Relaxed point defects in WSeTe (P63mc)

Each is one defect in a periodic cell, named by the atoms that it adds and removes. Nearby atoms may have rearranged, and its site needn't be the most stable one. Unless it was free, the lattice is the bulk crystal's, which may come from another functional.

One Te vacancy (Se18Te17W18, charge -2), relaxed in r2SCAN+rVV10:
53
Lattice="10.2481 0 0 5.1241 8.8751 0 0 0 13.6441" pbc="T T T"
Se 1.692 0.932 1.588
Se 8.553 6.845 1.745
Se 11.976 6.923 1.741
Se 8.613 1.041 1.833
Se 3.408 3.913 1.803
Se 6.824 3.92 1.816
Se 10.236 3.942 1.789
Se 5.159 6.884 1.776
Se 5.026 1.019 1.865
W 6.913 7.947 3.271
W 6.822 1.942 3.383
W 3.063 1.966 3.4
W 10.51 2.01 3.36
W 5.106 4.919 3.4
W 8.538 4.924 3.413
W 11.949 4.969 3.377
W 10.234 7.812 3.368
W 13.686 7.879 3.365
Te 4.948 0.979 5.171
Te 8.69 1.008 5.179
Te 6.811 3.903 5.24
Te 11.977 6.94 5.234
Te 5.212 6.988 5.187
Te 8.502 6.968 5.236
Te 3.339 3.922 5.261
Te 10.316 3.93 5.266
Se 3.41 1.971 8.648
Se 6.829 1.968 8.643
Se 10.255 1.969 8.646
Se 5.123 4.931 8.643
Se 8.536 4.928 8.643
Se 11.955 4.933 8.646
Se 6.833 7.894 8.646
Se 10.247 7.891 8.644
Se 13.666 7.891 8.645
W 1.714 0.992 10.266
W 5.126 0.991 10.255
W 8.544 0.993 10.254
W 6.831 3.943 10.253
W 10.251 3.948 10.252
W 3.419 3.95 10.255
W 5.129 6.906 10.254
W 8.545 6.905 10.253
W 11.96 6.91 10.255
Te 3.422 1.977 12.12
Te 6.831 1.969 12.122
Te 10.244 1.976 12.116
Te 5.124 4.93 12.118
Te 8.535 4.926 12.112
Te 11.955 4.933 12.114
Te 6.834 7.883 12.112
Te 10.249 7.891 12.116
Te 13.669 7.893 12.12

One Te vacancy (Se18Te17W18, charge -1, atomic moments summing to 0.9 μB), relaxed in r2SCAN+rVV10:
53
Lattice="10.2481 0 0 5.1241 8.8751 0 0 0 13.6441" pbc="T T T"
Se 1.703 0.947 1.611
Se 5.06 1.028 1.843
Se 8.598 1.033 1.83
Se 3.415 3.909 1.812
Se 6.829 3.934 1.822
Se 10.237 3.923 1.798
Se 5.139 6.886 1.784
Se 8.538 6.869 1.773
Se 11.959 6.92 1.782
W 6.861 7.959 3.304
W 3.163 1.93 3.381
W 6.83 1.967 3.41
W 10.466 1.959 3.362
W 5.116 4.92 3.416
W 8.537 4.919 3.424
W 11.946 4.939 3.384
W 10.223 7.872 3.384
W 13.683 7.895 3.384
Te 4.989 0.993 5.209
Te 8.672 1.005 5.213
Te 11.965 6.928 5.234
Te 5.184 6.979 5.22
Te 8.497 6.974 5.239
Te 3.346 3.896 5.252
Te 6.821 3.925 5.268
Te 10.315 3.897 5.261
Se 3.409 1.97 8.637
Se 6.831 1.97 8.633
Se 10.254 1.969 8.636
Se 5.123 4.931 8.634
Se 8.539 4.93 8.634
Se 11.956 4.933 8.636
Se 6.832 7.895 8.637
Se 10.247 7.892 8.634
Se 13.666 7.891 8.634
W 5.127 0.992 10.242
W 8.545 0.993 10.242
W 3.42 3.948 10.241
W 6.835 3.947 10.242
W 10.252 3.948 10.241
W 5.129 6.907 10.242
W 8.544 6.907 10.242
W 11.96 6.91 10.243
W 1.712 0.992 10.253
Te 3.421 1.977 12.104
Te 6.832 1.971 12.105
Te 10.244 1.976 12.102
Te 5.124 4.93 12.101
Te 8.54 4.929 12.099
Te 11.957 4.932 12.1
Te 6.833 7.884 12.101
Te 10.249 7.891 12.102
Te 13.666 7.891 12.102

One W vacancy (Se18Te18W17, charge -4, atomic moments summing to 1.7 μB), relaxed in r2SCAN+rVV10:
53
Lattice="10.2481 0 0 5.1241 8.8751 0 0 0 13.6441" pbc="T T T"
Se 5.125 0.952 1.641
Se 8.5 0.954 1.702
Se 5.137 6.885 1.708
Se 8.578 6.941 1.697
Se 11.93 6.933 1.676
Se 1.722 0.951 1.788
Se 3.338 3.896 1.809
Se 6.877 3.939 1.764
Se 10.235 3.955 1.839
W 3.508 1.825 3.341
W 6.742 1.902 3.298
W 5.126 4.931 3.319
W 8.565 5.062 3.339
W 11.887 5.071 3.347
W 6.869 7.825 3.312
W 13.637 7.817 3.293
W 10.267 7.928 3.355
Te 8.689 1.069 4.994
Te 3.368 3.913 5.119
Te 6.864 3.929 5.133
Te 1.695 0.982 5.158
Te 5.125 6.899 5.166
Te 8.547 6.955 5.236
Te 11.982 6.964 5.242
Te 5.174 0.981 5.27
Te 10.233 4.033 5.258
Se 3.405 1.969 8.675
Se 6.831 1.969 8.674
Se 10.241 1.975 8.69
Se 5.114 4.927 8.688
Se 8.536 4.931 8.673
Se 11.947 4.926 8.665
Se 6.821 7.89 8.673
Se 10.243 7.89 8.698
Se 13.656 7.893 8.673
W 1.713 0.979 10.293
W 5.123 1.011 10.296
W 8.528 0.983 10.296
W 3.396 3.939 10.292
W 6.841 3.939 10.29
W 10.248 3.967 10.294
W 5.119 6.916 10.29
W 8.519 6.899 10.292
W 11.971 6.887 10.292
Te 5.118 4.925 12.145
Te 10.246 7.887 12.137
Te 3.402 1.967 12.17
Te 6.836 1.969 12.175
Te 10.243 1.974 12.156
Te 8.536 4.931 12.167
Te 11.948 4.925 12.173
Te 6.826 7.893 12.172
Te 13.658 7.894 12.17

One W vacancy (Se18Te18W17, charge -3, atomic moments summing to 0.8 μB), relaxed in r2SCAN+rVV10:
53
Lattice="10.2481 0 0 5.1241 8.8751 0 0 0 13.6441" pbc="T T T"
Se 8.485 0.942 1.649
Se 5.129 0.951 1.679
Se 5.134 6.874 1.716
Se 11.928 6.934 1.701
Se 8.588 6.952 1.691
Se 1.725 0.916 1.823
Se 3.328 3.895 1.827
Se 6.859 3.943 1.758
Se 10.2 3.993 1.851
W 6.776 1.922 3.3
W 5.127 4.928 3.336
W 8.518 5.076 3.33
W 6.874 7.771 3.32
W 13.653 7.832 3.296
W 3.493 1.832 3.36
W 11.882 5.069 3.372
W 10.263 7.917 3.373
Te 8.813 1.131 4.903
Te 3.367 3.912 5.14
Te 1.721 0.937 5.197
Te 6.864 3.927 5.157
Te 5.12 6.896 5.186
Te 11.998 6.979 5.249
Te 5.19 0.987 5.266
Te 10.223 4.054 5.262
Te 8.551 6.94 5.278
Se 3.401 1.967 8.67
Se 6.83 1.969 8.673
Se 10.237 1.973 8.682
Se 5.11 4.926 8.677
Se 8.531 4.929 8.672
Se 11.945 4.926 8.665
Se 6.817 7.89 8.672
Se 10.239 7.89 8.686
Se 13.655 7.894 8.668
W 1.706 0.984 10.288
W 5.118 1.004 10.286
W 8.532 0.983 10.293
W 3.399 3.938 10.284
W 6.83 3.943 10.282
W 10.245 3.958 10.288
W 5.114 6.91 10.282
W 8.521 6.901 10.284
W 11.965 6.896 10.282
Te 5.112 4.924 12.138
Te 10.243 7.887 12.13
Te 3.402 1.967 12.158
Te 6.83 1.969 12.16
Te 10.24 1.974 12.154
Te 8.531 4.929 12.153
Te 11.947 4.927 12.156
Te 6.821 7.89 12.156
Te 13.655 7.889 12.158

One W vacancy (Se18Te18W17, charge -5, atomic moments summing to 0.8 μB), relaxed in r2SCAN+rVV10:
53
Lattice="10.2481 0 0 5.1241 8.8751 0 0 0 13.6441" pbc="T T T"
Se 5.115 0.954 1.609
Se 8.5 0.955 1.712
Se 5.138 6.881 1.71
Se 11.928 6.947 1.661
Se 8.574 6.96 1.688
Se 1.704 0.969 1.807
Se 3.341 3.9 1.811
Se 6.884 3.928 1.768
Se 10.244 3.975 1.807
W 3.54 1.826 3.347
W 6.704 1.876 3.301
W 5.13 4.93 3.318
W 8.581 5.078 3.321
W 11.897 5.093 3.343
W 6.871 7.819 3.316
W 13.626 7.797 3.303
W 10.266 7.952 3.352
Te 8.688 1.06 4.98
Te 3.371 3.919 5.116
Te 6.878 3.928 5.119
Te 1.699 0.976 5.166
Te 10.243 4.004 5.212
Te 5.132 6.888 5.173
Te 8.548 6.951 5.24
Te 5.165 0.98 5.298
Te 11.971 6.97 5.25
Se 3.403 1.969 8.676
Se 6.83 1.968 8.674
Se 10.244 1.977 8.696
Se 5.114 4.924 8.689
Se 8.534 4.931 8.674
Se 11.947 4.923 8.661
Se 6.814 7.884 8.666
Se 10.242 7.889 8.706
Se 13.655 7.893 8.673
W 1.717 0.967 10.292
W 5.123 1.016 10.3
W 8.524 0.983 10.296
W 3.395 3.941 10.294
W 6.84 3.935 10.291
W 10.25 3.976 10.297
W 5.118 6.911 10.293
W 8.507 6.899 10.293
W 11.974 6.877 10.293
Te 10.247 7.886 12.137
Te 3.4 1.968 12.178
Te 6.84 1.968 12.185
Te 10.245 1.974 12.153
Te 5.123 4.924 12.158
Te 8.53 4.935 12.174
Te 11.949 4.925 12.182
Te 6.822 7.891 12.183
Te 13.657 7.896 12.175

One interstitial Se atom (Se19Te18W18, charge -2), relaxed in r2SCAN+rVV10:
55
Lattice="10.2481 0 0 5.1241 8.8751 0 0 0 13.6441" pbc="T T T"
Se 0.006 0.003 0.09
Se 10.247 3.94 1.936
Se 8.528 6.917 1.935
Se 11.963 6.916 1.938
Se 1.765 1.031 2.013
Se 5.127 1.021 1.96
Se 8.492 1.018 2.011
Se 3.439 3.949 1.959
Se 6.815 3.944 1.955
Se 5.119 6.859 2.012
W 8.527 4.927 3.542
W 11.956 4.927 3.541
W 10.239 7.904 3.539
W 3.44 2 3.613
W 6.805 2.002 3.613
W 10.247 1.979 3.572
W 5.128 4.903 3.615
W 6.827 7.896 3.568
W 13.652 7.889 3.574
Te 1.71 0.995 5.424
Te 5.126 0.982 5.444
Te 8.541 0.995 5.423
Te 3.403 3.967 5.443
Te 6.847 3.96 5.449
Te 10.247 3.964 5.396
Te 5.124 6.916 5.422
Te 8.548 6.907 5.389
Te 11.933 6.901 5.394
Se 8.484 4.893 8.42
Se 12.001 4.899 8.423
Se 10.249 7.92 8.418
Se 3.435 1.968 8.507
Se 6.82 1.965 8.499
Se 10.248 1.95 8.465
Se 5.121 4.909 8.49
Se 6.821 7.884 8.47
Se 13.672 7.885 8.462
W 10.241 3.988 9.969
W 8.582 6.864 9.979
W 11.922 6.875 9.986
W 1.717 0.986 10.082
W 5.135 0.976 10.102
W 8.543 0.979 10.078
W 3.435 3.941 10.101
W 6.816 3.933 10.099
W 5.122 6.891 10.076
Te 10.245 2.052 11.889
Te 8.558 4.928 11.889
Te 11.927 4.928 11.887
Te 6.904 7.832 11.886
Te 10.243 7.843 11.896
Te 13.591 7.838 11.891
Te 6.848 1.947 11.968
Te 3.407 1.952 11.966
Te 5.122 4.943 11.97

One interstitial Se atom (Se19Te18W18, charge -1, atomic moments summing to 0.8 μB), relaxed in r2SCAN+rVV10:
55
Lattice="10.2481 0 0 5.1241 8.8751 0 0 0 13.6441" pbc="T T T"
Se 0.01 0.01 0.112
Se 3.443 4.005 1.941
Se 6.826 4.004 1.936
Se 10.255 3.999 1.929
Se 8.544 6.977 1.923
Se 11.966 6.975 1.926
Se 1.793 1.115 2.019
Se 5.136 1.076 1.956
Se 8.482 1.11 2.011
Se 5.128 6.968 1.991
W 8.532 4.991 3.53
W 11.967 4.986 3.529
W 10.248 7.956 3.534
W 10.255 2.041 3.567
W 3.462 2.068 3.607
W 6.803 2.07 3.606
W 5.137 4.969 3.574
W 6.854 7.972 3.554
W 13.645 7.971 3.555
Te 5.135 1.032 5.443
Te 1.725 1.062 5.419
Te 8.541 1.063 5.417
Te 3.422 4.039 5.427
Te 6.843 4.036 5.43
Te 10.254 4.023 5.386
Te 5.131 6.983 5.387
Te 8.552 6.965 5.385
Te 11.95 6.959 5.385
Se 8.506 4.823 8.439
Se 11.963 4.826 8.441
Se 10.238 7.867 8.43
Se 3.421 1.915 8.506
Se 6.816 1.909 8.501
Se 10.239 1.879 8.495
Se 5.114 4.849 8.503
Se 6.825 7.815 8.468
Se 13.651 7.817 8.463
W 10.231 3.905 10.025
W 8.578 6.794 9.994
W 11.905 6.805 9.999
W 1.724 0.906 10.092
W 5.125 0.93 10.106
W 8.516 0.901 10.089
W 3.411 3.882 10.109
W 6.825 3.87 10.109
W 5.115 6.836 10.076
Te 10.237 1.927 11.906
Te 8.548 4.866 11.921
Te 11.921 4.868 11.917
Te 6.91 7.748 11.879
Te 10.236 7.791 11.904
Te 13.567 7.752 11.877
Te 3.403 1.899 11.972
Te 6.833 1.894 11.975
Te 5.114 4.879 11.965

One interstitial Te atom (Se18Te19W18, charge -2), loosely relaxed in r2SCAN+rVV10:
55
Lattice="10.2481 0 0 5.1241 8.8751 0 0 0 13.6441" pbc="T T T"
Te 0.011 0.009 0.122
Se 5.125 1.024 1.996
Se 3.441 3.946 1.995
Se 6.808 3.94 1.992
Se 10.245 3.931 1.969
Se 8.52 6.916 1.968
Se 11.963 6.915 1.973
Se 1.784 1.04 2.092
Se 8.467 1.026 2.086
Se 5.114 6.831 2.086
W 10.244 1.985 3.625
W 8.523 4.923 3.575
W 11.954 4.92 3.574
W 6.83 7.887 3.621
W 10.235 7.903 3.572
W 13.642 7.881 3.628
W 3.455 2.009 3.664
W 6.788 2.01 3.665
W 5.127 4.881 3.668
Te 10.243 3.966 5.436
Te 8.549 6.901 5.428
Te 11.924 6.893 5.431
Te 1.714 0.995 5.468
Te 5.122 0.974 5.488
Te 8.531 0.995 5.468
Te 3.396 3.964 5.491
Te 6.85 3.96 5.494
Te 5.121 6.904 5.468
Se 10.252 1.964 8.417
Se 5.123 4.901 8.446
Se 8.475 4.892 8.378
Se 12.015 4.9 8.382
Se 6.835 7.881 8.424
Se 10.253 7.932 8.375
Se 13.663 7.881 8.418
Se 3.45 1.978 8.465
Se 6.812 1.972 8.458
W 10.243 4.016 9.911
W 8.607 6.855 9.926
W 11.903 6.868 9.939
W 1.733 0.997 10.023
W 8.533 0.99 10.017
W 5.125 6.878 10.015
W 5.139 0.978 10.073
W 3.443 3.944 10.071
W 6.812 3.933 10.067
Te 10.246 2.087 11.802
Te 8.562 4.931 11.85
Te 6.931 7.819 11.801
Te 13.575 7.829 11.806
Te 6.859 1.946 11.937
Te 3.403 1.95 11.935
Te 11.927 4.929 11.852
Te 5.125 4.955 11.939
Te 10.245 7.842 11.867

One interstitial Te atom (Se18Te19W18, charge -1, atomic moments summing to 0.8 μB), relaxed in r2SCAN+rVV10:
55
Lattice="10.2481 0 0 5.1241 8.8751 0 0 0 13.6441" pbc="T T T"
Te 0.012 0.005 0.147
Se 5.133 1.071 1.998
Se 3.445 3.993 1.982
Se 6.818 3.99 1.975
Se 10.251 3.985 1.965
Se 8.535 6.969 1.957
Se 11.964 6.966 1.961
Se 1.809 1.119 2.094
Se 8.458 1.112 2.083
Se 5.122 6.922 2.073
W 10.251 2.038 3.62
W 5.135 4.936 3.633
W 8.524 4.979 3.565
W 11.966 4.973 3.564
W 10.243 7.946 3.568
W 6.858 7.959 3.606
W 13.631 7.957 3.608
W 3.473 2.068 3.663
W 6.786 2.07 3.662
Te 10.25 4.019 5.42
Te 8.552 6.949 5.422
Te 11.938 6.942 5.423
Te 5.127 6.968 5.428
Te 5.131 1.014 5.49
Te 1.727 1.052 5.465
Te 8.534 1.053 5.464
Te 3.414 4.028 5.481
Te 6.845 4.023 5.484
Se 10.243 1.896 8.45
Se 8.5 4.831 8.391
Se 11.976 4.836 8.393
Se 6.835 7.821 8.42
Se 13.647 7.823 8.415
Se 10.243 7.886 8.384
Se 3.437 1.934 8.467
Se 6.811 1.926 8.46
Se 5.118 4.851 8.464
W 8.6 6.796 9.937
W 11.89 6.807 9.945
W 1.742 0.921 10.033
W 8.507 0.915 10.03
W 10.234 3.939 9.967
W 5.118 6.836 10.018
W 5.132 0.939 10.072
W 3.418 3.896 10.076
W 6.824 3.88 10.075
Te 10.242 1.975 11.809
Te 6.935 7.748 11.799
Te 13.553 7.753 11.799
Te 3.402 1.906 11.937
Te 6.843 1.901 11.94
Te 5.118 4.899 11.932
Te 8.554 4.879 11.878
Te 11.92 4.88 11.878
Te 10.238 7.796 11.868

One interstitial W atom (Se18Te18W19, charge +4, atomic moments summing to 1.9 μB), loosely relaxed in r2SCAN+rVV10:
55
Lattice="10.2481 0 0 5.1241 8.8751 0 0 0 13.6441" pbc="T T T"
W 15.187 8.787 0.442
Se 1.782 1.003 1.744
Se 5.127 1.004 1.798
Se 8.494 1.128 1.847
Se 3.44 3.935 1.791
Se 6.867 3.963 1.762
Se 10.279 3.972 1.783
Se 5.238 6.797 1.836
Se 8.588 6.901 1.786
Se 11.975 6.907 1.769
W 13.726 7.914 3.304
W 3.439 1.985 3.412
W 6.775 2.046 3.405
W 10.309 2.004 3.389
W 5.163 4.839 3.403
W 8.548 4.925 3.398
W 11.987 4.938 3.382
W 6.905 7.904 3.4
W 10.275 7.893 3.384
Te 8.566 1.005 5.213
Te 5.157 6.907 5.218
Te 12.03 6.938 5.213
Te 1.731 0.993 5.278
Te 5.141 0.989 5.28
Te 3.432 3.953 5.283
Te 6.866 3.959 5.318
Te 10.285 3.955 5.255
Te 8.58 6.911 5.265
Se 3.392 1.966 8.612
Se 6.791 1.97 8.601
Se 10.229 1.982 8.617
Se 5.096 4.903 8.603
Se 8.541 4.934 8.629
Se 11.904 4.927 8.62
Se 6.826 7.876 8.618
Se 10.215 7.853 8.621
Se 13.624 7.871 8.634
W 1.693 0.985 10.213
W 5.098 0.966 10.219
W 8.506 1.013 10.196
W 3.376 3.946 10.222
W 6.82 3.944 10.22
W 5.123 6.869 10.197
W 8.528 6.896 10.248
W 11.903 6.878 10.244
W 10.231 3.947 10.251
Te 13.665 7.894 12.013
Te 10.218 1.914 12.084
Te 3.394 1.966 12.073
Te 6.796 1.968 12.071
Te 5.099 4.909 12.071
Te 8.508 4.918 12.108
Te 11.933 4.916 12.108
Te 6.766 7.899 12.082
Te 10.219 7.886 12.104

One interstitial W atom (Se18Te18W19, charge +2), relaxed in r2SCAN+rVV10:
55
Lattice="10.2481 0 0 5.1241 8.8751 0 0 0 13.6441" pbc="T T T"
Se 2.076 1.206 1.654
Se 8.205 1.213 1.674
Se 5.143 6.513 1.678
Se 10.253 4.063 1.811
Se 8.637 6.857 1.811
Se 11.871 6.857 1.824
W 0.025 0.027 1.889
Se 5.131 0.987 1.9
Se 3.418 3.957 1.897
Se 6.84 3.956 1.883
W 10.217 2.13 3.358
W 6.944 7.782 3.358
W 13.546 7.815 3.366
W 3.49 2.02 3.527
W 6.76 2.033 3.527
W 5.135 4.842 3.528
W 8.548 4.939 3.49
W 11.942 4.937 3.494
W 10.245 7.874 3.496
Te 1.668 0.966 5.178
Te 8.562 0.975 5.212
Te 5.123 6.929 5.22
Te 5.128 0.971 5.41
Te 3.402 3.959 5.413
Te 6.86 3.964 5.419
Te 10.242 3.966 5.378
Te 8.544 6.896 5.377
Te 11.965 6.909 5.367
Se 3.403 1.964 8.614
Se 6.839 1.966 8.617
Se 10.247 1.965 8.631
Se 5.123 4.937 8.616
Se 8.55 4.932 8.627
Se 11.944 4.931 8.623
Se 6.827 7.89 8.632
Se 10.248 7.876 8.622
Se 13.666 7.888 8.632
W 1.709 0.988 10.237
W 5.125 0.983 10.211
W 8.545 0.987 10.236
W 3.415 3.948 10.211
W 6.839 3.95 10.214
W 10.254 3.942 10.236
W 5.127 6.905 10.235
W 8.545 6.907 10.233
W 11.958 6.905 10.233
Te 3.431 1.979 12.063
Te 6.817 1.977 12.064
Te 10.246 1.965 12.095
Te 5.122 4.913 12.067
Te 8.535 4.926 12.083
Te 11.962 4.925 12.083
Te 6.828 7.887 12.092
Te 10.248 7.892 12.083
Te 13.664 7.886 12.091

One interstitial W atom (Se18Te18W19, charge +3, atomic moments summing to 2.8 μB), relaxed in r2SCAN+rVV10:
55
Lattice="10.2481 0 0 5.1241 8.8751 0 0 0 13.6441" pbc="T T T"
W 0.002 -0.001 0.294
Se 5.128 0.99 1.829
Se 3.419 3.947 1.824
Se 6.841 3.949 1.808
Se 10.252 3.956 1.827
Se 8.551 6.9 1.827
Se 11.952 6.901 1.829
Se 1.726 0.995 1.866
Se 8.521 0.993 1.862
Se 5.12 6.885 1.868
W 3.44 1.988 3.433
W 6.804 1.999 3.433
W 5.132 4.886 3.431
W 8.531 4.923 3.432
W 11.958 4.928 3.435
W 10.248 7.887 3.435
W 10.244 1.996 3.453
W 6.853 7.871 3.454
W 13.634 7.872 3.458
Te 1.719 0.993 5.294
Te 5.128 0.993 5.301
Te 8.53 0.996 5.296
Te 3.422 3.945 5.303
Te 6.835 3.945 5.309
Te 10.249 3.953 5.3
Te 5.126 6.888 5.295
Te 8.549 6.898 5.303
Te 11.949 6.898 5.31
Se 3.431 1.98 8.566
Se 6.809 1.981 8.569
Se 10.245 1.996 8.575
Se 5.12 4.906 8.57
Se 8.551 4.936 8.584
Se 11.936 4.934 8.586
Se 6.85 7.874 8.577
Se 10.241 7.867 8.586
Se 13.642 7.875 8.581
W 1.729 1.001 10.151
W 5.123 0.976 10.188
W 8.52 1.006 10.151
W 3.406 3.951 10.189
W 6.844 3.954 10.192
W 10.244 3.971 10.205
W 5.129 6.876 10.152
W 8.561 6.886 10.203
W 11.936 6.89 10.201
Te 10.247 1.949 11.994
Te 3.415 1.97 12.036
Te 6.823 1.97 12.038
Te 5.119 4.921 12.04
Te 6.813 7.897 11.993
Te 13.681 7.899 11.984
Te 8.531 4.925 12.081
Te 11.955 4.927 12.07
Te 10.246 7.887 12.068

One interstitial W atom (Se18Te18W19, charge +1, atomic moments summing to 0.8 μB), loosely relaxed in r2SCAN+rVV10:
55
Lattice="10.2481 0 0 5.1241 8.8751 0 0 0 13.6441" pbc="T T T"
Se 2.327 1.372 0.974
Se 8.415 0.919 1.796
Se 4.997 6.833 1.794
Se 5.149 0.917 1.895
Se 10.108 3.938 1.926
Se 3.371 4.018 1.902
Se 8.449 6.803 1.927
Se 11.868 6.854 1.927
Se 6.77 3.918 2.009
W 0.676 0.386 2.162
W 3.348 1.942 3.365
W 11.845 4.858 3.513
W 10.128 7.833 3.511
W 13.61 7.857 3.51
W 6.787 1.876 3.564
W 9.837 2.1 3.644
W 8.505 4.92 3.61
W 5.015 4.951 3.573
W 6.721 7.466 3.655
Te 1.545 0.9 5.108
Te 4.969 0.955 5.325
Te 3.308 3.83 5.331
Te 11.871 6.857 5.34
Te 6.74 3.896 5.395
Te 8.389 0.894 5.514
Te 10.199 3.976 5.52
Te 4.957 6.826 5.529
Te 8.54 6.856 5.52
Se 3.468 1.997 8.555
Se 6.905 2.008 8.554
Se 10.299 1.991 8.566
Se 5.196 4.971 8.553
Se 8.584 4.954 8.583
Se 11.987 4.966 8.555
Se 6.878 7.918 8.567
Se 10.299 7.892 8.556
Se 13.704 7.908 8.596
W 5.223 0.992 10.129
W 3.474 4.023 10.126
W 1.757 1.011 10.169
W 8.594 1.023 10.175
W 6.881 3.969 10.177
W 10.305 3.969 10.17
W 5.186 6.93 10.175
W 8.593 6.938 10.172
W 11.99 6.919 10.183
Te 3.538 2.037 11.895
Te 6.883 1.992 12.029
Te 10.293 2.002 12.021
Te 12.009 4.945 12.031
Te 5.171 4.958 12.027
Te 8.589 4.955 12.03
Te 6.884 7.909 12.024
Te 10.293 7.918 12.034
Te 13.706 7.909 12.028

Se in place of one W atom (Se19Te18W17, charge +2), relaxed in r2SCAN+rVV10:
54
Lattice="10.2481 0 0 5.1241 8.8751 0 0 0 13.6441" pbc="T T T"
Se 2.015 0.937 1.688
Se 5.155 0.941 1.674
Se 8.272 0.931 1.702
Se 3.36 3.942 1.849
Se 5.116 6.886 1.796
Se 8.584 6.908 1.819
Se 11.916 6.943 1.773
Se 6.872 3.961 1.861
Se 10.256 3.944 2.047
Se 10.276 1.108 3.248
W 3.626 1.918 3.403
W 6.627 1.944 3.409
W 5.109 4.909 3.413
W 11.934 5.069 3.426
W 13.583 7.836 3.394
W 6.877 7.892 3.387
W 8.537 5.047 3.494
W 10.27 7.943 3.461
Te 8.454 1.033 5.241
Te 3.377 3.959 5.25
Te 1.813 1.049 5.267
Te 6.823 3.97 5.287
Te 5.12 6.918 5.258
Te 8.524 6.991 5.332
Te 5.144 0.986 5.43
Te 10.215 4.083 5.403
Te 11.948 6.928 5.372
Se 3.408 1.964 8.613
Se 6.837 1.959 8.615
Se 10.249 1.967 8.613
Se 5.124 4.921 8.61
Se 8.545 4.92 8.607
Se 11.953 4.916 8.613
Se 6.827 7.889 8.611
Se 10.249 7.881 8.615
Se 13.669 7.889 8.606
W 1.707 0.987 10.217
W 5.129 0.986 10.207
W 8.551 0.982 10.214
W 3.419 3.94 10.214
W 6.837 3.945 10.207
W 10.254 3.944 10.215
W 5.131 6.903 10.205
W 8.542 6.892 10.203
W 11.965 6.896 10.205
Te 3.418 1.965 12.067
Te 6.834 1.966 12.06
Te 10.246 1.968 12.079
Te 5.125 4.922 12.068
Te 8.541 4.922 12.072
Te 11.953 4.924 12.075
Te 6.833 7.876 12.064
Te 10.248 7.876 12.054
Te 13.666 7.877 12.065

Se in place of one W atom (Se19Te18W17, charge +4), relaxed in r2SCAN+rVV10:
54
Lattice="10.2481 0 0 5.1241 8.8751 0 0 0 13.6441" pbc="T T T"
Se 8.415 0.895 1.834
Se 5.147 0.952 1.772
Se 11.921 6.947 1.773
Se 8.622 6.956 1.765
Se 1.857 0.871 1.858
Se 3.373 3.918 1.89
Se 6.846 3.951 1.882
Se 10.224 4.14 1.861
Se 5.139 6.897 1.874
Se 10.276 2.03 3.402
W 3.595 1.916 3.473
W 6.678 1.957 3.472
W 5.107 4.917 3.468
W 8.464 5.119 3.473
W 11.998 5.117 3.469
W 6.949 7.729 3.467
W 13.575 7.755 3.456
W 10.274 7.918 3.503
Te 1.768 0.917 5.278
Te 8.516 0.962 5.268
Te 3.374 3.928 5.308
Te 6.841 3.949 5.321
Te 10.226 4.046 5.289
Te 5.127 6.9 5.316
Te 11.966 6.93 5.446
Te 5.146 0.988 5.453
Te 8.589 6.938 5.461
Se 3.399 1.967 8.572
Se 6.833 1.965 8.571
Se 10.239 1.967 8.58
Se 5.113 4.927 8.576
Se 8.538 4.925 8.57
Se 11.941 4.922 8.569
Se 6.819 7.892 8.573
Se 10.239 7.887 8.591
Se 13.659 7.897 8.57
W 5.124 1.004 10.147
W 3.409 3.947 10.146
W 6.836 3.947 10.143
W 5.121 6.913 10.148
W 8.528 6.904 10.148
W 11.968 6.902 10.145
W 1.705 0.988 10.158
W 8.54 0.988 10.161
W 10.246 3.949 10.154
Te 3.411 1.976 12.02
Te 6.827 1.977 12.019
Te 10.242 1.972 12.03
Te 5.117 4.93 12.011
Te 8.531 4.931 12.017
Te 11.954 4.932 12.018
Te 6.824 7.886 12.023
Te 10.246 7.889 12.001
Te 13.659 7.886 12.024

Se in place of one W atom (Se19Te18W17, charge -2), relaxed in r2SCAN+rVV10:
54
Lattice="10.2481 0 0 5.1241 8.8751 0 0 0 13.6441" pbc="T T T"
Se 10.132 4.22 1.642
Se 1.851 0.791 1.675
Se 5.146 0.953 1.717
Se 11.936 6.947 1.748
Se 8.571 6.952 1.737
Se 8.503 0.961 1.816
Se 3.386 3.921 1.791
Se 6.834 3.921 1.807
Se 5.106 6.887 1.787
Se 10.97 2.442 3.243
W 3.489 1.858 3.373
W 6.748 1.916 3.382
W 5.109 4.913 3.367
W 11.873 5.019 3.366
W 8.504 5.05 3.369
W 6.872 7.798 3.373
W 13.619 7.837 3.377
W 10.25 7.92 3.41
Te 3.376 3.921 5.194
Te 6.823 3.922 5.201
Te 5.094 6.876 5.22
Te 1.703 0.9 5.255
Te 8.487 0.947 5.31
Te 5.135 0.982 5.312
Te 10.167 4.04 5.301
Te 8.551 6.93 5.298
Te 11.958 6.919 5.279
Se 3.4 1.96 8.646
Se 6.826 1.961 8.647
Se 5.108 4.923 8.643
Se 8.525 4.918 8.646
Se 11.944 4.921 8.647
Se 6.809 7.883 8.647
Se 10.241 7.885 8.648
Se 13.652 7.886 8.64
Se 10.231 1.964 8.652
W 8.529 6.899 10.246
W 1.697 0.983 10.259
W 5.119 0.989 10.258
W 8.53 0.975 10.262
W 3.41 3.934 10.253
W 6.817 3.936 10.254
W 10.239 3.943 10.26
W 5.102 6.899 10.257
W 11.958 6.902 10.254
Te 3.405 1.964 12.116
Te 6.826 1.962 12.13
Te 10.233 1.967 12.125
Te 5.109 4.921 12.119
Te 8.518 4.928 12.103
Te 11.952 4.923 12.111
Te 6.817 7.876 12.108
Te 10.237 7.879 12.103
Te 13.651 7.886 12.132
